Relaxed structures from a DFT study of the reaction Si-H + NH3 → Si-NH2 + H2 of one molecule with one Si-H bond in hydrogenated amorphous silicon carbide (SiC:H) with 42% H (modelled as Si40C44H60)

They can include metastable forms, forms that only their symmetry keeps from distorting, and reference structures, such as a clean host or a free molecule. Many lattices were held, and may come from another functional. Learned potentials proposed many of the starting structures, and made any amorphous part.

A cell of the film with the gas or its products, at a minimum along the reaction's path (44 C, 63 H, 1 N and 40 Si atoms), relaxed in r2SCAN+rVV10:
148
Lattice="11.5108 0.0147 0.3365 0.017 11.3964 0.351 0.337 0.3487 11.2962" pbc="T T T"
C 2.902 0.819 0.312
H 0.696 6.504 0.307
H 7.441 1.264 0.402
Si 1.135 1.494 0.472
H 10.229 3.846 0.481
C 4.179 3.777 0.606
H 8.927 6.226 0.643
H 6.65 8.091 0.564
H 3.241 4.336 0.701
C 11.171 0.355 1.04
C 8.051 0.517 0.958
Si 10.366 8.101 1.003
H 5.373 10.166 1.131
Si 9.626 1.507 1.271
H 6.885 5.354 1.536
C 9.448 6.593 1.538
H 4.584 3.604 1.608
Si 1.705 8.95 1.734
H 10.198 5.824 1.78
Si 3.586 0.064 1.931
C 1.072 2.556 2.026
H 1.809 3.371 2.059
H 0.087 3.019 2.158
H 1.929 5.742 2.238
C 5.279 10.531 2.161
Si 6.761 0.165 2.317
H 4.733 6.715 2.305
H 6.682 8.41 2.428
H 6.239 1.558 2.53
H 7.886 4.277 2.494
C 11.255 8.935 2.473
C 7.234 5.16 2.561
H 9.661 2.015 2.674
Si 2.339 7.082 2.737
H 8.264 8.994 2.78
Si 11.052 10.715 2.902
Si 8.32 6.646 2.987
C 2.789 9.902 2.955
H 3.797 2.296 3.116
C 4.207 7.228 3.127
H 6.369 4.889 3.161
C 7.481 8.313 3.169
Si 4.454 9.142 3.238
C 3.379 1.3 3.306
H 9.672 10.896 3.4
Si 1.528 1.503 3.574
H 11.428 4.989 3.857
C 0.671 11.204 4.052
H 3.866 0.905 4.206
C 1.263 7.762 4.22
Si 10.904 8.124 4.246
H 4.155 4.838 4.333
H 1.918 5.109 4.331
C 7.332 11.017 4.388
H 6.054 2.195 4.479
C 9.422 6.684 4.5
Si 1.837 9.725 4.526
H 8.366 11.329 4.54
H 6.702 0.216 4.729
H 0.637 3.444 4.665
Si 4.554 6.233 4.72
H 8.554 3.753 4.825
Si 6.952 9.213 4.759
H 10.024 2.796 5.047
Si 10.487 5.274 4.981
C 5.105 9.284 4.978
H 9.821 0.466 5.113
C 1.258 2.647 5.084
H 6.456 4.826 5.093
H 2.241 3.125 5.215
Si 1.63 6.244 5.234
N 6.022 2.703 5.362
C 9.512 3.712 5.36
C 6.298 5.861 5.424
H 4.831 8.319 5.438
H 5.035 2.853 5.568
H 4.545 0.369 5.834
Si 8.012 6.619 5.848
C 10.626 9.199 5.812
Si 11.045 11.075 5.798
H 6.38 2.082 6.087
C 3.229 6.642 6.1
C 7.605 8.36 6.323
C 11.522 5.96 6.444
C 2.554 9.845 6.428
Si 4.433 10.296 6.388
H 5.984 5.692 6.469
H 8.309 11.52 6.56
Si 0.631 2.17 6.806
H 3.463 5.904 6.885
Si 9.111 9.191 6.939
Si 11.432 7.821 7.029
Si 2.361 8.074 7.046
C 11.586 0.384 7.095
Si 9.212 3.812 7.191
C 8.466 5.565 7.424
C 8.516 10.945 7.467
H 5.408 7.209 7.581
H 8.185 2.851 7.69
Si 0.306 4.954 7.653
H 1.762 4.649 7.771
H 7.456 5.265 7.762
Si 6.42 8.27 7.778
H 3.836 0.45 7.947
C 5.538 9.906 7.903
Si 1.574 10.817 7.886
H 6.433 1.093 7.999
C 10.851 3.379 8.044
C 10.042 8.113 8.269
C 2.892 0.351 8.501
H 4.526 3.091 8.452
Si 6.93 11.078 8.467
Si 10.024 11.436 8.454
Si 2.224 2.107 8.605
Si 8.91 6.752 8.812
H 4.9 9.876 8.797
C 2.763 7.824 8.855
H 2.609 6.751 9.042
H 3.83 8.01 9.03
C 3.691 3.145 9.166
H 11.537 5.811 9.177
H 3.413 4.203 9.264
C 7.363 7.688 9.326
C 0.694 10.092 9.441
Si 10.458 9.466 9.479
C 9.981 0.921 9.711
Si 10.731 2.645 9.803
H 6.674 6.969 9.803
C 0.966 2.069 9.954
H 9.389 5.985 9.996
Si 1.735 8.732 10.13
C 7.29 10.693 10.241
Si 11.629 0.341 10.454
H 11.53 7.023 10.523
H 4.844 11.023 10.479
Si 3.399 11.225 10.628
H 5.681 1.981 10.711
Si 7.75 8.933 10.681
H 6.438 11.069 10.807
Si 4.315 2.568 10.879
C 0.547 7.593 10.952
C 9.545 9.436 11.142
Si 8.844 11.259 11.086
H 8.948 3.7 11.253
C 2.812 9.594 11.342
C 9.986 3.358 11.368
H 5.226 4.771 11.368
H 3.743 9.018 11.511

A cell of the film with the gas or its products, at a minimum along the reaction's path (44 C, 63 H, 1 N and 40 Si atoms), relaxed in r2SCAN+rVV10:
148
Lattice="11.5108 0.0147 0.3365 0.017 11.3964 0.351 0.337 0.3487 11.2962" pbc="T T T"
C 2.855 0.787 0.221
H 7.409 1.234 0.293
Si 1.09 1.454 0.384
H 2.891 4.301 0.444
C 3.877 3.827 0.488
H 8.922 6.183 0.531
H 6.629 8.028 0.47
C 11.129 0.313 0.944
C 8.011 0.484 0.855
Si 10.346 8.063 0.902
H 5.339 10.145 1.034
Si 9.588 1.467 1.177
H 6.908 5.373 1.345
C 9.428 6.556 1.431
H 4.163 3.726 1.54
Si 1.683 8.915 1.634
H 10.174 5.79 1.694
C 1.016 2.509 1.942
H 1.736 3.338 1.981
H 1.901 5.706 2.145
C 5.243 10.506 2.065
Si 6.716 0.158 2.22
H 4.705 6.688 2.204
Si 3.567 11.43 2.188
H 6.707 8.463 2.308
H 6.196 1.549 2.422
H 11.534 2.966 2.417
H 7.75 4.267 2.412
C 7.156 5.191 2.4
C 11.232 8.895 2.372
H 9.618 1.962 2.585
Si 2.313 7.046 2.639
H 8.293 8.992 2.723
Si 11.016 10.673 2.805
H 6.222 4.995 2.92
Si 8.286 6.637 2.866
C 2.757 9.867 2.858
H 3.766 2.256 3.038
C 4.183 7.194 3.032
C 7.48 8.322 3.069
Si 4.424 9.112 3.14
C 3.341 1.261 3.218
H 9.635 10.842 3.307
Si 1.49 1.462 3.484
H 11.388 4.931 3.761
C 0.635 11.161 3.956
H 3.828 0.863 4.117
C 1.235 7.723 4.121
Si 10.876 8.082 4.141
H 4.118 4.791 4.229
H 1.887 5.067 4.233
C 7.287 11.021 4.297
C 9.389 6.641 4.383
Si 1.804 9.687 4.427
H 8.322 11.334 4.439
H 6.661 0.241 4.626
H 0.6 3.404 4.572
Si 4.518 6.184 4.62
H 8.524 3.72 4.74
Si 6.925 9.21 4.659
H 6.48 4.791 4.831
Si 10.45 5.231 4.884
C 5.077 9.253 4.877
H 9.779 0.416 5.024
C 1.22 2.606 4.993
H 9.976 2.753 5.003
H 2.205 3.078 5.125
Si 1.601 6.204 5.133
C 9.469 3.677 5.299
C 6.286 5.764 5.296
H 4.817 8.283 5.332
Si 7.991 6.592 5.731
C 10.594 9.153 5.711
Si 11.008 11.03 5.7
H 4.543 0.327 5.769
C 3.204 6.601 6
C 7.567 8.322 6.208
H 5.983 5.489 6.321
C 11.493 5.921 6.343
C 2.522 9.808 6.327
Si 4.402 10.25 6.295
H 8.256 11.467 6.48
Si 0.592 2.129 6.712
H 3.433 5.863 6.786
Si 9.078 9.143 6.84
Si 11.406 7.782 6.928
Si 2.333 8.035 6.945
C 11.549 0.339 6.997
Si 9.179 3.825 7.136
C 8.461 5.58 7.298
C 8.471 10.889 7.384
Si 0.289 4.911 7.55
H 5.426 7.086 7.469
H 7.012 2.92 7.618
H 1.742 4.584 7.641
H 7.459 5.279 7.654
Si 6.393 8.189 7.672
C 5.484 9.804 7.809
Si 1.54 10.776 7.789
H 3.8 0.41 7.851
H 6.288 0.954 7.883
N 7.976 2.89 7.931
C 10.817 3.346 7.953
C 10.027 8.082 8.172
H 8.196 1.962 8.27
H 4.51 2.939 8.344
C 2.857 0.308 8.404
Si 6.866 10.979 8.373
Si 9.994 11.38 8.359
Si 2.186 2.064 8.506
Si 8.897 6.725 8.71
H 4.847 9.775 8.703
C 2.733 7.779 8.754
H 2.561 6.708 8.942
H 3.803 7.944 8.929
C 3.678 3.079 9.047
H 3.456 4.154 9.081
H 11.555 5.776 9.076
C 7.346 7.646 9.228
C 0.666 10.054 9.349
Si 10.434 9.425 9.388
C 9.945 0.881 9.61
Si 10.696 2.613 9.714
H 6.668 6.917 9.701
C 0.931 2.031 9.861
H 7.11 4.226 9.866
H 9.388 5.938 9.875
Si 1.715 8.697 10.032
C 7.252 10.641 10.151
H 6.892 4.66 10.436
H 11.514 6.986 10.423
H 4.817 11.027 10.38
Si 3.368 11.2 10.533
Si 7.723 8.884 10.589
H 5.636 2.062 10.748
H 6.403 11.016 10.723
Si 11.611 11.7 10.708
Si 4.233 2.575 10.807
C 0.529 7.556 10.854
C 9.517 9.395 11.048
Si 8.809 11.216 10.992
H 8.942 3.688 11.175
C 2.794 9.56 11.242
C 9.97 3.321 11.287
H 4.921 4.867 11.311
H 3.727 8.987 11.412
H 1.013 6.815 11.506
H 10.575 4.139 11.698

A cell of the film after the reaction, with the volatile product taken out (44 C, 61 H, 1 N and 40 Si atoms), relaxed in r2SCAN+rVV10:
146
Lattice="11.5108 0.0147 0.3365 0.017 11.3964 0.351 0.337 0.3487 11.2962" pbc="T T T"
C 2.863 0.778 0.21
H 7.406 1.239 0.294
Si 1.097 1.457 0.371
C 4.221 3.7 0.505
H 8.909 6.187 0.535
H 6.612 8.047 0.47
H 3.306 4.29 0.627
C 11.129 0.32 0.94
C 8.008 0.488 0.856
Si 10.33 8.069 0.901
H 5.334 10.141 1.031
Si 9.585 1.475 1.174
H 6.917 5.349 1.351
C 9.416 6.562 1.434
H 4.639 3.498 1.496
Si 1.668 8.913 1.632
H 10.165 5.798 1.695
C 1.038 2.52 1.923
H 1.782 3.329 1.952
H 1.9 5.703 2.137
C 5.238 10.502 2.062
Si 6.71 0.156 2.217
H 4.694 6.686 2.204
Si 3.562 11.427 2.183
H 6.696 8.461 2.308
H 6.186 1.546 2.418
H 11.568 3.005 2.388
H 7.745 4.261 2.448
C 7.153 5.187 2.412
C 11.219 8.9 2.37
H 9.624 1.975 2.581
Si 2.302 7.046 2.637
H 8.281 8.991 2.723
Si 11.01 10.68 2.801
H 6.212 5.002 2.924
Si 8.276 6.638 2.87
C 2.748 9.866 2.853
H 3.759 2.257 3.027
C 4.172 7.193 3.031
C 7.468 8.322 3.071
Si 4.415 9.111 3.136
C 3.337 1.262 3.211
H 9.628 10.852 3.3
Si 1.487 1.468 3.475
H 11.361 4.915 3.771
C 0.628 11.168 3.951
H 3.826 0.865 4.109
C 1.222 7.724 4.118
Si 10.865 8.085 4.14
H 4.105 4.793 4.229
H 1.867 5.07 4.229
C 7.279 11.022 4.296
C 9.377 6.644 4.387
Si 1.795 9.691 4.422
H 8.315 11.333 4.438
H 6.653 0.244 4.623
H 0.569 3.397 4.561
Si 4.505 6.185 4.619
Si 6.913 9.213 4.658
H 8.492 3.725 4.764
H 6.467 4.794 4.839
Si 10.428 5.227 4.895
C 5.065 9.254 4.874
H 9.772 0.422 5.018
C 1.205 2.611 4.982
H 9.942 2.753 5.021
H 2.182 3.1 5.109
Si 1.585 6.206 5.131
C 9.438 3.678 5.321
C 6.271 5.77 5.299
H 4.805 8.286 5.331
Si 7.977 6.598 5.733
C 10.583 9.159 5.709
Si 11.001 11.036 5.695
H 4.529 0.332 5.761
C 3.189 6.603 5.997
C 7.556 8.329 6.209
H 5.968 5.5 6.325
C 11.478 5.924 6.345
C 2.511 9.812 6.322
Si 4.391 10.255 6.29
H 8.249 11.476 6.474
Si 0.585 2.136 6.706
H 3.418 5.867 6.785
Si 9.067 9.151 6.838
Si 11.393 7.787 6.927
Si 2.32 8.04 6.939
C 11.541 0.346 6.994
Si 9.159 3.833 7.16
C 8.445 5.59 7.303
C 8.462 10.899 7.378
H 5.41 7.098 7.467
H 1.732 4.596 7.644
Si 0.277 4.916 7.552
H 7.442 5.292 7.662
Si 6.38 8.199 7.671
H 3.795 0.411 7.847
H 6.985 3.024 7.788
C 5.474 9.815 7.804
Si 1.531 10.782 7.785
H 6.285 0.97 7.871
N 7.97 2.932 8.01
C 10.811 3.348 7.951
C 10.013 8.088 8.172
H 8.165 1.992 8.327
H 4.472 3.049 8.339
C 2.851 0.313 8.4
Si 6.857 10.993 8.366
Si 9.984 11.389 8.355
Si 2.18 2.07 8.503
Si 8.882 6.735 8.712
C 2.716 7.782 8.748
H 4.838 9.787 8.699
H 2.54 6.711 8.928
H 3.785 7.946 8.927
C 3.65 3.106 9.067
H 11.537 5.777 9.079
H 3.377 4.164 9.169
C 7.329 7.654 9.231
C 0.655 10.059 9.344
Si 10.421 9.433 9.385
C 9.938 0.886 9.609
Si 10.689 2.617 9.711
H 6.653 6.923 9.706
C 0.924 2.031 9.854
H 9.363 5.944 9.88
Si 1.695 8.695 10.027
C 7.243 10.654 10.145
H 11.487 6.988 10.421
H 4.801 10.978 10.371
Si 3.358 11.184 10.526
H 5.64 1.893 10.571
Si 7.708 8.896 10.588
H 6.394 11.032 10.715
Si 11.604 11.704 10.705
Si 4.291 2.51 10.768
C 0.507 7.559 10.848
C 9.504 9.402 11.045
Si 8.8 11.224 10.989
H 8.92 3.676 11.152
C 2.774 9.552 11.239
C 9.953 3.326 11.279
H 5.282 4.671 11.26
H 3.705 8.976 11.407
H 0.991 6.819 11.5
H 10.542 4.156 11.689

A cell of the film after the reaction, with the volatile product taken out (44 C, 61 H, 1 N and 40 Si atoms), relaxed in r2SCAN+rVV10:
146
Lattice="11.5108 0.0147 0.3365 0.017 11.3964 0.351 0.337 0.3487 11.2962" pbc="T T T"
C 2.863 0.782 0.205
H 7.407 1.241 0.289
Si 1.097 1.46 0.367
C 4.177 3.723 0.498
H 8.913 6.189 0.53
H 6.615 8.048 0.466
H 3.251 4.302 0.588
C 11.13 0.323 0.935
C 8.008 0.49 0.851
Si 10.333 8.072 0.896
H 5.335 10.144 1.027
Si 9.586 1.477 1.17
H 6.916 5.357 1.344
C 9.419 6.564 1.429
H 4.572 3.538 1.501
Si 1.67 8.916 1.627
H 10.167 5.8 1.692
C 1.037 2.522 1.919
H 1.779 3.333 1.95
H 1.899 5.706 2.133
C 5.239 10.505 2.058
Si 6.711 0.16 2.212
H 4.695 6.689 2.199
Si 3.563 11.43 2.178
H 6.699 8.466 2.303
H 6.186 1.55 2.413
H 11.566 3.005 2.386
H 7.742 4.265 2.438
C 7.152 5.192 2.404
C 11.22 8.903 2.365
H 9.624 1.977 2.577
Si 2.303 7.049 2.632
H 8.285 8.995 2.719
C 2.749 9.869 2.848
Si 11.011 10.682 2.796
H 6.211 5.008 2.916
Si 8.277 6.641 2.864
H 3.761 2.259 3.025
C 4.173 7.196 3.026
C 7.472 8.326 3.066
Si 4.416 9.113 3.132
C 3.338 1.264 3.207
H 9.629 10.855 3.296
Si 1.488 1.47 3.47
H 11.363 4.918 3.766
C 0.629 11.17 3.946
H 3.826 0.866 4.105
C 1.224 7.727 4.113
Si 10.866 8.088 4.136
H 4.107 4.795 4.224
H 1.868 5.072 4.225
C 7.28 11.025 4.291
C 9.378 6.646 4.382
Si 1.796 9.693 4.418
H 8.315 11.336 4.434
H 6.654 0.247 4.618
H 0.572 3.4 4.557
Si 4.506 6.187 4.614
Si 6.915 9.216 4.654
H 8.494 3.728 4.759
H 6.469 4.797 4.833
Si 10.43 5.23 4.89
C 5.067 9.257 4.869
H 9.773 0.425 5.014
C 1.206 2.613 4.978
H 9.944 2.756 5.016
H 2.185 3.101 5.105
Si 1.586 6.209 5.126
C 9.44 3.68 5.316
C 6.273 5.772 5.294
H 4.806 8.288 5.326
Si 7.978 6.6 5.728
C 10.584 9.161 5.704
Si 11.001 11.038 5.691
H 4.531 0.334 5.757
C 3.191 6.606 5.992
C 7.557 8.331 6.204
H 5.97 5.501 6.319
C 11.48 5.927 6.34
C 2.512 9.815 6.317
Si 4.393 10.257 6.286
H 8.25 11.479 6.47
Si 0.585 2.138 6.701
H 3.419 5.87 6.78
Si 9.068 9.154 6.833
Si 11.394 7.789 6.922
Si 2.321 8.043 6.935
C 11.542 0.348 6.989
Si 9.16 3.835 7.155
C 8.447 5.593 7.298
C 8.463 10.901 7.374
Si 0.279 4.918 7.547
H 5.412 7.1 7.462
H 1.733 4.598 7.639
H 7.444 5.295 7.657
Si 6.381 8.201 7.667
H 3.796 0.414 7.842
H 6.986 3.023 7.779
C 5.476 9.817 7.8
Si 1.532 10.784 7.78
H 6.286 0.972 7.869
C 10.812 3.35 7.947
N 7.97 2.934 8.005
C 10.015 8.091 8.167
H 8.166 1.995 8.325
H 4.478 3.035 8.332
C 2.851 0.315 8.395
Si 6.858 10.995 8.362
Si 9.986 11.391 8.35
Si 2.181 2.071 8.498
Si 8.884 6.737 8.707
C 2.718 7.785 8.743
H 4.839 9.789 8.695
H 2.543 6.714 8.925
H 3.787 7.949 8.922
C 3.655 3.104 9.058
H 11.538 5.78 9.074
H 3.39 4.165 9.151
C 7.331 7.656 9.226
C 0.656 10.062 9.339
Si 10.423 9.435 9.38
C 9.939 0.888 9.604
Si 10.69 2.62 9.706
H 6.655 6.924 9.701
C 0.926 2.034 9.85
H 9.365 5.946 9.875
Si 1.698 8.699 10.022
C 7.244 10.656 10.141
H 11.49 6.992 10.415
H 4.804 10.987 10.367
Si 3.36 11.189 10.522
H 5.643 1.919 10.589
Si 7.71 8.898 10.583
H 6.396 11.033 10.712
Si 11.606 11.707 10.7
Si 4.285 2.521 10.768
C 0.509 7.562 10.843
C 9.505 9.404 11.041
Si 8.802 11.226 10.985
H 8.92 3.677 11.146
C 2.776 9.555 11.235
C 9.954 3.328 11.274
H 5.243 4.699 11.263
H 3.707 8.981 11.403
H 0.994 6.821 11.494
H 10.541 4.159 11.685

A cell of the film with the gas or its products, at a minimum along the reaction's path (44 C, 63 H, 1 N and 40 Si atoms), relaxed in r2SCAN+rVV10:
148
Lattice="11.5108 0.0147 0.3365 0.017 11.3964 0.351 0.337 0.3487 11.2962" pbc="T T T"
C 2.853 0.8 0.149
H 7.372 1.121 0.292
Si 1.064 1.426 0.322
C 3.804 3.869 0.435
H 2.821 4.35 0.411
H 8.921 6.123 0.489
C 8.01 0.392 0.837
C 11.118 0.269 0.893
Si 10.326 8.016 0.852
H 5.323 10.12 0.993
Si 9.562 1.405 1.131
H 6.889 5.324 1.278
C 9.415 6.507 1.392
H 4.107 3.755 1.481
Si 1.658 8.898 1.578
H 10.165 5.75 1.668
C 0.98 2.477 1.885
H 1.696 3.308 1.927
C 5.22 10.477 2.024
H 1.858 5.688 2.088
Si 3.553 11.421 2.125
Si 6.705 0.107 2.19
H 4.669 6.662 2.15
C 7.125 5.143 2.336
H 6.659 8.405 2.261
C 11.201 8.861 2.321
H 6.217 1.504 2.41
H 11.496 2.93 2.359
H 7.715 4.215 2.358
H 9.6 1.922 2.531
Si 2.279 7.025 2.583
H 8.244 8.944 2.668
H 6.185 4.953 2.847
Si 8.253 6.589 2.813
C 2.729 9.853 2.801
Si 10.992 10.637 2.757
H 3.727 2.245 2.979
C 4.146 7.166 2.979
C 7.438 8.267 3.017
Si 4.392 9.086 3.089
C 3.312 1.245 3.16
H 9.612 10.816 3.256
Si 1.458 1.43 3.429
H 11.362 4.913 3.691
C 0.605 11.128 3.91
H 3.803 0.85 4.058
C 1.204 7.692 4.068
Si 10.845 8.048 4.089
H 4.078 4.757 4.168
H 1.851 5.035 4.171
C 9.343 6.595 4.338
C 7.265 10.952 4.264
Si 1.778 9.66 4.374
H 8.303 11.255 4.404
H 0.585 3.382 4.518
H 6.646 0.173 4.597
H 8.513 3.664 4.624
Si 4.479 6.149 4.564
Si 6.889 9.149 4.614
H 6.435 4.759 4.759
Si 10.421 5.195 4.816
C 5.04 9.21 4.831
C 1.184 2.57 4.941
H 9.973 2.713 4.895
H 9.746 0.38 4.968
H 2.175 3.026 5.092
Si 1.564 6.167 5.077
H 5.666 2.53 5.195
C 9.451 3.627 5.194
C 6.24 5.724 5.238
H 4.761 8.245 5.283
H 6.291 2.404 5.583
Si 10.971 10.991 5.649
H 4.495 0.293 5.706
Si 7.942 6.527 5.689
C 10.556 9.114 5.659
C 3.165 6.56 5.948
C 7.533 8.264 6.167
Si 4.372 10.218 6.244
H 5.933 5.422 6.254
C 11.451 5.879 6.28
C 2.491 9.771 6.278
H 8.224 11.42 6.425
Si 0.539 2.087 6.654
H 3.395 5.821 6.732
Si 9.042 9.095 6.787
C 11.508 0.298 6.947
Si 11.367 7.739 6.871
Si 2.297 7.998 6.893
Si 9.13 3.727 7.024
C 8.394 5.478 7.265
C 8.444 10.841 7.325
H 5.365 7.077 7.409
H 8.083 2.767 7.493
H 1.674 4.552 7.589
H 7.382 5.193 7.614
Si 6.353 8.16 7.623
Si 1.507 10.746 7.735
H 3.758 0.409 7.779
Si 11.733 4.882 7.825
C 5.464 9.795 7.761
H 6.356 0.973 7.865
C 10.754 3.294 7.892
C 9.981 8.021 8.114
C 2.819 0.301 8.341
H 4.386 3.074 8.295
Si 6.86 10.96 8.328
Si 9.951 11.34 8.309
Si 2.119 2.046 8.443
Si 8.852 6.658 8.655
C 2.706 7.747 8.702
H 4.824 9.766 8.654
H 2.534 6.677 8.893
H 3.777 7.913 8.868
C 3.54 3.129 8.995
H 11.47 5.728 9.014
H 3.232 4.181 9.053
C 7.302 7.583 9.172
Si 10.403 9.373 9.326
C 0.635 10.013 9.289
C 9.899 0.823 9.567
H 6.619 6.86 9.65
Si 10.638 2.554 9.655
C 0.875 1.991 9.803
H 9.329 5.883 9.835
H 6.151 1.612 9.889
Si 1.696 8.671 9.982
C 7.227 10.575 10.105
H 4.792 11.019 10.303
H 11.515 6.95 10.371
Si 7.702 8.819 10.532
Si 3.344 11.202 10.468
N 5.862 2.234 10.641
H 6.458 3.059 10.605
Si 4.174 2.636 10.73
H 6.366 10.906 10.685
Si 11.574 11.655 10.657
C 0.519 7.521 10.809
C 9.495 9.331 10.989
Si 8.78 11.15 10.957
H 8.866 3.607 11.136
C 9.905 3.261 11.229
C 2.771 9.558 11.185
H 4.845 4.916 11.255
H 3.707 8.994 11.361
H 1.008 6.783 11.459
H 10.492 4.096 11.633
H 6.947 8.317 11.713

A cell of the film after the reaction, with the volatile product taken out (44 C, 61 H, 1 N and 40 Si atoms), relaxed in r2SCAN+rVV10:
146
Lattice="11.5108 0.0147 0.3365 0.017 11.3964 0.351 0.337 0.3487 11.2962" pbc="T T T"
C 2.863 0.797 0.144
H 7.381 1.117 0.287
Si 1.073 1.424 0.317
C 3.834 3.86 0.433
H 2.855 4.349 0.412
H 8.928 6.122 0.484
C 8.02 0.389 0.832
Si 10.335 8.014 0.847
C 11.128 0.267 0.888
H 5.333 10.12 0.989
Si 9.572 1.402 1.126
H 6.887 5.332 1.278
C 9.423 6.505 1.386
H 4.138 3.741 1.478
Si 1.667 8.896 1.573
H 10.172 5.746 1.662
C 0.991 2.475 1.879
H 1.708 3.305 1.921
C 5.23 10.476 2.02
H 1.871 5.686 2.084
H 4.678 6.661 2.145
Si 3.562 11.42 2.121
Si 6.715 0.105 2.186
H 7.724 4.217 2.344
C 7.133 5.144 2.334
H 6.666 8.399 2.257
C 11.21 8.858 2.315
H 6.229 1.503 2.406
H 11.507 2.93 2.351
H 9.61 1.919 2.525
Si 2.29 7.023 2.579
H 8.25 8.944 2.659
Si 8.263 6.588 2.809
C 2.739 9.851 2.796
Si 11.002 10.634 2.752
H 6.198 4.95 2.851
H 3.737 2.242 2.978
C 4.157 7.165 2.974
C 7.447 8.266 3.012
Si 4.402 9.085 3.084
C 3.32 1.243 3.155
H 9.622 10.814 3.25
Si 1.466 1.428 3.423
H 11.373 4.913 3.685
C 0.614 11.126 3.905
H 3.811 0.846 4.053
C 1.214 7.69 4.063
Si 10.855 8.046 4.084
H 4.081 4.758 4.155
H 1.86 5.032 4.167
C 9.352 6.591 4.333
C 7.276 10.95 4.261
Si 1.788 9.659 4.369
H 8.315 11.251 4.399
H 0.595 3.381 4.514
H 6.66 0.174 4.594
H 8.525 3.66 4.617
Si 4.486 6.145 4.556
Si 6.899 9.146 4.609
H 6.435 4.735 4.776
Si 10.431 5.192 4.81
C 5.05 9.209 4.826
C 1.194 2.568 4.936
H 9.985 2.709 4.889
H 9.755 0.378 4.963
H 2.186 3.023 5.086
Si 1.574 6.165 5.072
C 9.463 3.623 5.188
C 6.246 5.711 5.239
H 4.769 8.244 5.278
Si 10.98 10.988 5.644
H 4.517 0.294 5.701
Si 7.951 6.52 5.684
C 10.564 9.111 5.653
C 3.175 6.559 5.942
C 7.541 8.257 6.161
Si 4.384 10.218 6.24
H 5.936 5.436 6.261
C 11.46 5.878 6.275
C 2.502 9.772 6.272
H 8.236 11.414 6.419
Si 0.549 2.085 6.649
H 3.405 5.82 6.727
Si 9.05 9.089 6.781
C 11.518 0.295 6.942
Si 11.377 7.737 6.865
Si 2.307 7.997 6.887
Si 9.139 3.721 7.018
C 8.404 5.473 7.261
C 8.455 10.835 7.32
H 5.372 7.075 7.408
H 8.092 2.762 7.484
Si 0.233 4.864 7.482
H 1.684 4.547 7.579
H 7.394 5.189 7.611
Si 6.362 8.156 7.619
Si 1.517 10.744 7.731
H 3.767 0.406 7.776
H 6.367 0.97 7.849
C 5.474 9.792 7.756
C 10.764 3.292 7.886
C 9.991 8.018 8.109
C 2.828 0.298 8.337
H 4.392 3.083 8.294
Si 6.871 10.957 8.321
Si 9.96 11.336 8.304
Si 2.129 2.043 8.439
Si 8.863 6.654 8.649
H 4.834 9.764 8.649
C 2.715 7.745 8.696
H 2.543 6.675 8.886
H 3.786 7.91 8.863
C 3.546 3.129 8.994
H 11.485 5.725 9.009
H 3.233 4.18 9.058
C 7.312 7.579 9.167
Si 10.413 9.37 9.322
C 0.645 10.01 9.284
C 9.909 0.821 9.562
Si 10.647 2.552 9.65
H 6.629 6.857 9.646
C 0.883 1.988 9.798
H 9.339 5.879 9.831
H 6.156 1.589 9.877
Si 1.705 8.668 9.977
C 7.237 10.573 10.098
H 4.801 11.014 10.298
H 11.523 6.947 10.366
Si 7.712 8.817 10.526
Si 3.353 11.198 10.464
N 5.873 2.218 10.625
H 6.474 3.039 10.579
Si 4.187 2.629 10.724
H 6.375 10.901 10.679
Si 11.584 11.652 10.652
C 0.529 7.518 10.804
C 9.504 9.329 10.984
Si 8.79 11.148 10.952
H 8.876 3.604 11.132
C 9.915 3.258 11.224
C 2.78 9.555 11.18
H 4.879 4.903 11.253
H 3.716 8.99 11.357
H 1.017 6.78 11.455
H 10.501 4.093 11.628
H 6.956 8.317 11.707
